Relaxed point defects in CuNbO3 (C2/m)

Each is one defect in a periodic cell, named by the atoms that it adds and removes. Nearby atoms may have rearranged, and its site needn't be the most stable one. Unless it was free, the lattice is the bulk crystal's, which may come from another functional.

One interstitial He atom (Cu4HeNb4O12), relaxed in r2SCAN with the lattice free:
21
Lattice="-4.675 -4.1745 -0.0108 9.6083 -0.291 0.2354 0.0553 -0.1668 6.8202" pbc="T T T"
He 2.377 -2.231 0.165
Cu 4.867 -3.155 0.347
O 6.584 -0.587 0.465
Cu -2.69 -4.003 1.445
O -0.905 -1.464 1.682
O 3.957 -3.147 1.971
Nb 7.153 -0.39 2.157
O 1.298 -3.066 2.737
O -3.491 -4.261 3.07
O 6.053 -1.687 3.053
Nb 0.088 -1.814 3.351
Nb 4.717 -2.81 3.809
O -1.248 -2.935 4.107
O 8.296 -0.363 4.088
O 3.505 -1.558 4.421
Nb -2.348 -4.233 5.003
O 0.847 -1.476 5.189
O 5.71 -3.161 5.478
Cu 7.493 -0.625 5.71
O -1.776 -4.042 6.694
Cu -0.059 -1.469 6.815

N in place of one O atom (Cu16NNb16O47, charge +1), loosely relaxed in r2SCAN:
80
Lattice="0.0827 -8.5512 -6.7457 -0.0827 -8.5512 6.7457 -9.4621 0 -6.7852" pbc="T T T"
O -8.13 -8.604 -10.61
Nb -9.411 -10.211 -10.38
O -6.013 -10.093 -9.371
O -5.826 -7.014 -9.271
Nb -6.78 -8.503 -8.621
O -8.789 -9.327 -8.379
N -8.757 -7.78 -8.352
Cu -6.795 -12.945 -8.142
Cu -6.745 -4.246 -8.125
O -6.347 -8.624 -6.866
Cu -9.44 -15.79 -6.794
Cu -4.711 -11.551 -6.749
O -2.937 -8.474 -6.702
Cu -4.627 -5.543 -6.745
O -7.896 -4.294 -6.738
O -7.797 -12.989 -6.648
Cu -7.326 -8.625 -5.359
O -5.66 -11.466 -5.159
O -0.94 -10.033 -5.226
O -0.837 -7.172 -5.172
O -5.627 -5.676 -5.194
O -5.657 -2.864 -5.191
O -5.566 -14.261 -5.123
Nb -7.111 -4.313 -5.094
Nb -7.106 -12.905 -4.967
Nb -2.488 -8.498 -4.936
O -8.265 -11.514 -4.153
O -3.549 -9.953 -4.23
O -3.524 -7.077 -4.194
O -8.215 -5.705 -4.218
O -8.244 -2.947 -4.151
O -8.151 -14.288 -3.994
O -8.284 -8.574 -3.809
O -3.506 -4.251 -3.765
O -3.42 -12.773 -3.749
Nb -4.556 -14.453 -3.381
Nb -9.477 -10.275 -3.44
Nb -0.008 -6.882 -3.406
Nb -4.703 -2.594 -3.422
Nb -4.793 -11.088 -3.341
Nb -4.821 -5.976 -3.306
O -1.318 -8.561 -3.114
O -5.92 -12.798 -2.971
O -5.996 -4.318 -3.002
O -6.03 -7.22 -2.663
O -1.149 -14.118 -2.642
O -6.03 -9.898 -2.647
O -1.173 -5.641 -2.612
O -1.233 -2.844 -2.595
O -1.045 -11.308 -2.475
Nb -2.223 -12.705 -1.761
Nb -2.317 -4.254 -1.773
Nb -7.164 -8.556 -1.708
O -3.73 -14.144 -1.57
O -3.773 -11.33 -1.612
O -8.575 -9.999 -1.624
O -8.587 -7.121 -1.633
O -3.804 -5.714 -1.604
O -3.859 -2.891 -1.596
Cu -2.232 -8.558 -1.504
Cu -2.059 -17.062 -1.449
O -1.623 -12.791 -0.053
O -6.284 -8.545 -0.113
O -1.635 -4.26 -0.094
Cu -4.759 -11.457 -0.031
Cu -0.139 -9.819 0.023
Cu -0.087 -7.287 0.016
Cu -4.729 -5.642 0.008
Cu -0.014 -1.363 -0.027
O -3.14 -8.55 0.052
Cu -7.424 -8.595 1.277
Cu -2.672 -12.801 1.402
Cu -2.641 -4.243 1.388
O -1.029 -10.051 1.603
O -1.012 -7.083 1.591
Nb -2.429 -8.563 1.723
O -3.611 -9.867 2.647
O -3.511 -7.194 2.665
Nb -0.045 -6.819 3.352
O -1.251 -8.541 3.717

N in place of one O atom (Cu16NNb16O47, charge +3), loosely relaxed in r2SCAN:
80
Lattice="0.0827 -8.5512 -6.7457 -0.0827 -8.5512 6.7457 -9.4621 0 -6.7852" pbc="T T T"
O -8.158 -8.686 -10.53
O -5.884 -9.925 -9.525
O -5.727 -7.024 -9.139
Nb -6.912 -8.462 -8.927
O -8.534 -7.272 -8.409
Cu -6.775 -12.815 -8.167
Cu -2.052 -8.449 -8.175
Cu -6.753 -4.279 -8.157
O -8.108 -10.123 -7.879
N -7.156 -9.413 -7.142
Cu -9.434 -15.802 -6.771
Cu -4.769 -11.453 -6.771
Cu -9.456 -7.272 -6.82
Cu -4.575 -5.512 -6.751
O -7.872 -4.377 -6.758
O -3.061 -8.377 -6.689
O -7.65 -12.899 -6.609
Cu -7.646 -8.91 -5.494
O -1.024 -10.072 -5.266
O -5.584 -5.656 -5.21
O -5.677 -2.848 -5.243
O -5.571 -14.236 -5.095
O -5.624 -11.422 -5.141
O -0.814 -7.186 -5.132
Nb -7.13 -4.346 -5.104
Nb -2.466 -8.405 -4.973
Nb -7.143 -12.84 -4.869
O -3.478 -9.871 -4.152
O -8.197 -5.723 -4.219
O -8.277 -2.949 -4.233
O -8.19 -14.31 -4.07
O -8.312 -11.447 -4.146
O -3.483 -7.05 -4.133
O -3.411 -12.756 -3.765
O -8.283 -8.575 -3.811
O -3.497 -4.224 -3.786
Nb -0.034 -10.283 -3.674
Nb -4.661 -2.57 -3.557
Nb -4.545 -14.433 -3.42
Nb -4.722 -11.055 -3.371
Nb -0.063 -6.774 -3.299
Nb -4.831 -5.941 -3.307
O -5.912 -12.78 -2.983
O -1.17 -8.564 -3.021
O -5.998 -4.271 -3.035
O -1.141 -14.06 -2.69
O -6.032 -7.188 -2.671
O -5.994 -9.912 -2.629
O -1.258 -5.57 -2.611
O -1.299 -2.838 -2.581
O -1.014 -11.273 -2.411
Nb -7.139 -8.572 -1.761
Nb -2.222 -12.722 -1.693
Nb -2.418 -4.183 -1.682
O -3.68 -14.127 -1.573
O -3.724 -11.33 -1.608
O -8.599 -9.988 -1.621
O -8.605 -7.131 -1.633
O -3.837 -5.662 -1.584
O -3.914 -2.832 -1.613
Cu -2.061 -8.612 -1.422
Cu -4.749 -11.457 -0.058
O -6.388 -8.527 -0.108
O -1.575 -4.194 -0.074
Cu -0.075 -1.369 -0.05
O -1.512 -12.807 -0.023
Cu -0.173 -10.063 -0.01
O -3.153 -8.521 -0.001
Cu -4.737 -5.605 0.038
Cu -7.475 -8.629 1.318
Cu -2.627 -12.793 1.398
Cu -2.661 -4.219 1.353
O -1.069 -10.034 1.604
O -0.919 -7.151 1.551
Nb -2.401 -8.518 1.661
O -3.562 -9.84 2.585
O -3.475 -7.151 2.624
Nb -0.104 -10.245 3.413
Nb -0.041 -6.806 3.389
O -1.27 -8.509 3.752

N in place of one O atom (Cu16NNb16O47, atomic moments summing to 1 μB), loosely relaxed in r2SCAN:
80
Lattice="0.0827 -8.5512 -6.7457 -0.0827 -8.5512 6.7457 -9.4621 0 -6.7852" pbc="T T T"
O -8.217 -8.555 -10.592
Nb -9.372 -10.26 -10.209
Nb -9.392 -6.85 -10.138
O -5.921 -9.913 -9.483
O -5.877 -7.168 -9.3
O -8.534 -10.016 -8.398
Nb -6.997 -8.612 -8.41
O -8.494 -7.17 -8.352
Cu -6.798 -12.809 -8.168
Cu -2.012 -8.519 -8.157
Cu -6.806 -4.306 -8.155
Cu -4.78 -11.357 -6.798
Cu -9.445 -9.903 -6.796
N -6.229 -8.824 -6.786
Cu -9.409 -7.242 -6.759
Cu -4.681 -5.621 -6.759
O -7.856 -12.849 -6.711
O -3.035 -8.493 -6.683
O -7.907 -4.352 -6.729
Cu -7.343 -8.638 -5.416
O -5.637 -14.252 -5.165
O -5.653 -11.43 -5.165
O -0.891 -9.957 -5.183
O -0.871 -7.106 -5.151
O -5.631 -5.708 -5.176
O -5.672 -2.881 -5.215
Nb -7.105 -12.86 -5.051
Nb -7.111 -4.302 -5.089
Nb -2.346 -8.523 -5.001
O -8.235 -11.485 -4.151
O -8.202 -5.676 -4.159
O -8.251 -2.94 -4.206
O -8.221 -14.221 -4.146
O -3.48 -9.917 -4.149
O -3.475 -7.172 -4.099
O -3.492 -12.807 -3.75
O -8.249 -8.559 -3.801
O -3.488 -4.287 -3.766
Nb -9.472 -10.267 -3.459
Nb -4.721 -11.099 -3.389
Nb -9.476 -6.835 -3.421
Nb -4.74 -5.998 -3.36
Nb -4.768 -2.568 -3.395
Nb -4.769 -14.538 -3.315
O -5.969 -12.832 -2.99
O -1.19 -8.545 -3.005
O -5.977 -4.27 -3.016
O -1.231 -11.393 -2.656
O -1.187 -14.19 -2.638
O -5.999 -9.93 -2.643
O -6.008 -7.168 -2.621
O -1.196 -5.657 -2.595
O -1.229 -2.846 -2.635
Nb -2.3 -12.791 -1.818
Nb -7.112 -8.569 -1.755
Nb -2.328 -4.245 -1.824
O -3.793 -14.223 -1.587
O -3.828 -11.396 -1.605
O -8.597 -9.966 -1.63
O -8.592 -7.147 -1.618
O -3.842 -5.652 -1.59
O -3.861 -2.823 -1.618
Cu -2.058 -8.534 -1.41
O -1.687 -12.782 -0.105
O -6.368 -8.574 -0.093
O -1.738 -4.218 -0.105
Cu -0.003 -15.77 0.006
Cu -4.794 -11.529 -0.04
Cu -4.774 -5.526 0.002
Cu -0.016 -1.308 -0.016
O -3.02 -8.507 0.093
Cu -7.441 -8.564 1.346
Cu -2.673 -12.828 1.39
Cu -2.69 -4.235 1.406
O -0.924 -9.952 1.579
O -0.915 -7.146 1.591
Nb -2.468 -8.534 1.829
O -3.549 -9.986 2.554
O -3.564 -7.144 2.624
O -1.28 -8.542 3.742

N in place of one O atom (Cu16NNb16O47, charge +2, atomic moments summing to 0.8 μB), loosely relaxed in r2SCAN:
80
Lattice="0.0827 -8.5512 -6.7457 -0.0827 -8.5512 6.7457 -9.4621 0 -6.7852" pbc="T T T"
Nb -9.323 -6.891 -10.618
O -8.106 -8.465 -10.507
O -6.081 -7.054 -9.401
O -5.695 -10.039 -9.282
Nb -6.828 -8.693 -8.695
O -8.563 -9.709 -8.396
Cu -6.706 -12.755 -8.151
Cu -2.024 -8.656 -8.164
Cu -6.799 -4.224 -8.17
O -6.514 -8.445 -6.924
O -7.878 -12.581 -6.803
Cu -9.409 -1.346 -6.777
Cu -4.589 -11.482 -6.731
O -3.02 -8.766 -6.683
Cu -4.721 -5.613 -6.748
O -7.697 -4.191 -6.618
Cu -7.403 -8.459 -5.373
O -1.085 -7.087 -5.302
O -5.67 -14.205 -5.235
Nb -7.077 -12.683 -5.174
O -5.588 -11.363 -5.188
O -0.797 -9.96 -5.15
O -5.621 -5.658 -5.131
O -5.57 -2.847 -5.145
Nb -2.469 -8.707 -4.947
Nb -7.144 -4.23 -4.892
O -8.246 -14.121 -4.365
O -8.206 -11.412 -4.186
O -3.447 -10.121 -4.144
O -3.546 -7.277 -4.141
O -8.266 -5.631 -4.116
O -8.174 -2.787 -4.052
O -3.515 -12.923 -3.782
O -8.261 -8.543 -3.768
O -3.381 -4.346 -3.723
Nb -4.754 -14.558 -3.466
Nb -4.539 -2.671 -3.494
Nb -9.466 -6.883 -3.37
Nb -4.749 -6.057 -3.369
Nb -4.796 -11.175 -3.27
Nb -0.061 -10.294 -3.304
O -1.225 -8.565 -3.099
O -6.002 -12.807 -3.03
O -5.885 -4.294 -2.986
O -1.24 -14.315 -2.559
O -1.216 -11.548 -2.617
O -5.968 -9.88 -2.644
O -6.011 -7.162 -2.577
O -1.15 -3.033 -2.631
O -0.923 -5.716 -2.485
N -0.042 -6.527 -1.775
Nb -2.359 -12.961 -1.732
Nb -7.114 -8.57 -1.701
O -3.902 -14.285 -1.615
O -3.782 -11.451 -1.588
O -8.56 -9.996 -1.623
O -8.561 -7.139 -1.576
O -3.705 -5.758 -1.604
Nb -2.344 -4.267 -1.63
O -3.696 -2.868 -1.549
Cu -2.063 -8.508 -1.449
Cu -0.096 -15.779 -0.052
O -1.616 -12.949 -0.081
O -6.317 -8.625 -0.067
Cu -0.449 -6.852 -0.06
Cu -4.72 -11.513 0.004
Cu -0.005 -9.679 0
O -3.109 -8.582 0.028
Cu -4.728 -5.613 -0.045
O -1.499 -4.482 -0.022
Cu -2.633 -12.912 1.393
Cu -7.413 -8.521 1.355
Cu -2.662 -4.397 1.378
O -0.911 -9.938 1.584
Nb -2.395 -8.544 1.701
O -1.021 -7.077 1.669
O -3.423 -9.974 2.625
O -3.662 -7.294 2.618
Nb -0.046 -10.31 3.388
O -1.25 -8.598 3.771

N in place of one O atom (Cu16NNb16O47, charge -1), loosely relaxed in r2SCAN:
80
Lattice="0.0827 -8.5512 -6.7457 -0.0827 -8.5512 6.7457 -9.4621 0 -6.7852" pbc="T T T"
O -8.19 -8.574 -10.543
Nb -9.381 -10.258 -10.203
Nb -9.395 -6.863 -9.991
O -5.97 -9.891 -9.459
O -5.869 -7.237 -9.35
O -8.509 -10.015 -8.37
Nb -7.11 -8.528 -8.399
N -8.465 -7.066 -8.297
Cu -6.781 -12.817 -8.179
Cu -6.814 -4.309 -8.171
Cu -2.003 -8.552 -8.13
Cu -9.457 -15.785 -6.797
Cu -4.719 -11.477 -6.767
Cu -9.448 -9.87 -6.781
O -6.217 -8.698 -6.806
Cu -4.683 -5.603 -6.77
O -7.766 -12.853 -6.685
O -3.112 -8.561 -6.709
Cu -9.383 -7.214 -6.729
O -7.887 -4.252 -6.726
Cu -7.349 -8.601 -5.404
O -5.605 -14.262 -5.159
O -5.65 -11.433 -5.167
O -0.88 -9.995 -5.179
O -0.879 -7.141 -5.195
O -5.652 -5.716 -5.199
O -5.671 -2.867 -5.209
Nb -2.29 -8.5 -5.082
Nb -7.113 -4.289 -5.079
Nb -7.137 -12.912 -4.976
O -8.237 -14.294 -4.203
O -3.476 -7.195 -4.152
O -8.221 -5.671 -4.18
O -8.257 -2.945 -4.173
O -8.247 -11.503 -4.124
O -3.433 -9.898 -4.133
O -3.48 -12.81 -3.759
O -8.245 -8.56 -3.798
O -3.513 -4.279 -3.781
Nb -4.672 -11.097 -3.466
Nb -9.479 -10.268 -3.434
Nb -9.492 -6.82 -3.41
Nb -4.703 -5.991 -3.417
Nb -4.823 -2.537 -3.355
Nb -4.77 -14.559 -3.313
O -5.973 -12.865 -3.004
O -1.178 -8.539 -3.002
O -5.985 -4.268 -3.035
O -5.968 -9.948 -2.662
O -1.257 -5.601 -2.695
O -1.19 -14.169 -2.63
O -1.219 -11.387 -2.616
O -5.989 -7.143 -2.642
O -1.242 -2.831 -2.607
Nb -2.318 -12.778 -1.791
Nb -7.071 -8.571 -1.83
Nb -2.352 -4.249 -1.821
O -3.785 -14.241 -1.592
O -3.841 -11.414 -1.615
O -8.589 -9.959 -1.634
O -8.586 -7.15 -1.634
O -3.848 -5.672 -1.615
O -3.864 -2.832 -1.617
Cu -2.065 -8.524 -1.413
O -1.669 -12.781 -0.09
O -6.449 -8.573 -0.118
O -1.713 -4.297 -0.116
Cu -4.793 -11.519 -0.038
Cu -4.766 -5.584 -0.011
Cu -0.009 -1.319 -0.018
O -3.022 -8.53 0.097
Cu -2.684 -12.814 1.386
Cu -7.444 -8.568 1.372
Cu -2.693 -4.289 1.382
O -0.929 -9.958 1.595
O -0.933 -7.15 1.613
Nb -2.472 -8.55 1.834
O -3.58 -9.973 2.58
O -3.548 -7.141 2.626
O -1.28 -8.543 3.757
